Relaxed surfaces of CuS2Zr2N2 (P2/m)

Miller indices refer to the conventional cell with roughly a = 6.2 Å, b = 3.6 Å, c = 9.6 Å, beta = 100.7°. A slab's termination, or an adsorbate's site, needn't be the most stable one. Unless it was free, the lattice is the bulk crystal's, which may come from another functional.

A (001) slab (4 Cu, 8 N, 8 S and 8 Zr atoms), relaxed in PBEsol:
28
Lattice="3.584 0 0 0 6.2157 0 0 0 32.6167" pbc="T T F"
Cu 0 6.092 8.104
S 1.792 1.087 8.195
S 0 3.957 8.369
Zr 1.792 5.019 10.227
Zr 0 1.989 10.271
N 1.792 2.985 10.748
N 0 6.11 10.672
N 0 1.951 12.433
N 1.792 5.07 12.415
Zr 1.792 2.987 12.927
Zr 0 6.104 12.858
S 0 4.044 14.732
S 1.792 0.906 14.779
Cu 0 1.925 15.654
Cu 0 4.29 16.963
S 1.792 5.31 17.838
S 0 2.172 17.884
Zr 1.792 3.229 19.69
Zr 0 0.112 19.759
N 1.792 1.145 20.201
N 0 4.264 20.184
N 0 0.105 21.945
N 1.792 3.231 21.868
Zr 0 4.227 22.346
Zr 1.792 1.197 22.39
S 0 2.259 24.248
S 1.792 5.129 24.422
Cu 0 0.124 24.512
